Relaxed point defects in Mg2ZnO3 (P-3m1)

Each is one defect in a periodic cell, named by the atoms that it adds and removes. Nearby atoms may have rearranged, and its site needn't be the most stable one. Unless it was free, the lattice is the bulk crystal's, which may come from another functional.

One interstitial O atom (Mg32O49Zn16, charge -2), loosely relaxed in r2SCAN:
97
Lattice="-8.9736 5.1809 0 -1.4956 7.7713 7.3069 -1.4956 7.7713 -7.3069" pbc="T T T"
Zn -5.98 10.374 -7.279
O -3.009 8.629 -5.99
O -7.485 11.225 -6.008
Mg -5.968 12.086 -4.858
Mg -3.016 6.914 -4.847
Mg -7.475 9.506 -4.817
Mg -4.477 9.516 -4.825
Mg -8.974 12.09 -4.839
Mg -10.464 14.664 -4.758
O -5.942 10.395 -3.712
O -7.48 7.77 -3.641
O -4.5 7.773 -3.63
O -1.497 7.778 -3.614
O -8.984 10.378 -3.64
O -7.465 12.95 -3.626
O -4.49 12.955 -3.628
O -3.053 10.324 -3.513
O -8.9 15.498 -3.512
Mg -4.482 6.039 -2.413
Mg -1.524 6.087 -2.444
Mg -8.981 8.64 -2.352
Mg -5.944 8.638 -2.442
Mg -2.995 8.652 -2.388
Mg -4.51 11.212 -2.386
Mg -7.45 11.26 -2.448
Mg -8.954 13.818 -2.381
Mg -5.974 13.812 -2.417
Mg -10.47 16.406 -2.421
O -1.839 4.514 -1.424
O -8.98 6.51 -1.402
O -7.127 9.705 -1.411
O -4.574 4.31 -1.241
O -5.982 6.907 -1.228
O -3.029 6.986 -1.241
O -4.412 9.498 -1.198
O -8.971 12.103 -1.228
O -2.987 12.085 -1.209
O -5.955 12.162 -1.237
O -4.532 14.621 -1.238
O -10.44 14.677 -1.208
O -7.461 14.669 -1.209
O -8.96 17.245 -1.21
O -8.959 8.646 -0.469
Zn -8.97 5.195 0.012
Zn -5.996 5.177 0.02
Zn -2.977 5.173 -0.004
Zn -4.49 7.786 0.022
Zn -1.507 7.767 0.031
Zn -5.997 10.349 0.011
Zn -2.989 10.363 0.032
Zn -7.467 12.947 0.025
Zn -4.496 12.957 0.025
Zn -8.966 15.54 0.04
Zn -5.967 15.539 0.021
Zn -10.465 18.129 0.031
Zn -1.509 2.587 0.094
Zn -7.447 7.747 0.08
Zn -8.972 10.407 0.081
O -2.992 3.451 1.284
O -7.457 6.039 1.323
O -4.476 6.04 1.285
O -1.496 6.049 1.286
O -5.973 8.616 1.324
O -2.994 8.64 1.301
O -7.484 11.243 1.32
O -4.512 11.222 1.286
O -8.977 13.82 1.291
O -6.008 13.83 1.287
O -3.002 13.837 1.287
O -10.482 16.414 1.302
O -7.482 16.407 1.289
O -8.98 8.627 1.847
Mg -5.984 6.906 2.498
Mg -2.981 6.899 2.453
Mg -7.47 9.497 2.544
Mg -4.491 9.496 2.468
Mg -8.987 12.075 2.483
Mg -6.001 12.103 2.46
Mg -3.01 12.098 2.485
Mg -10.477 14.674 2.49
Mg -7.488 14.685 2.467
Mg -1.506 4.323 2.553
O -1.505 7.724 3.605
O -4.547 12.986 3.594
O -4.481 7.761 3.679
O -5.99 10.358 3.693
O -3.013 10.361 3.667
O -7.487 12.96 3.676
O -8.973 10.432 3.79
Mg -1.496 6.066 4.921
Mg -5.975 8.616 4.925
Mg -3.01 8.596 4.863
Mg -7.495 11.219 4.917
Mg -4.538 11.225 4.865
Mg -8.96 13.78 4.867
O -4.498 9.49 6.081
O -8.94 12.026 6.106
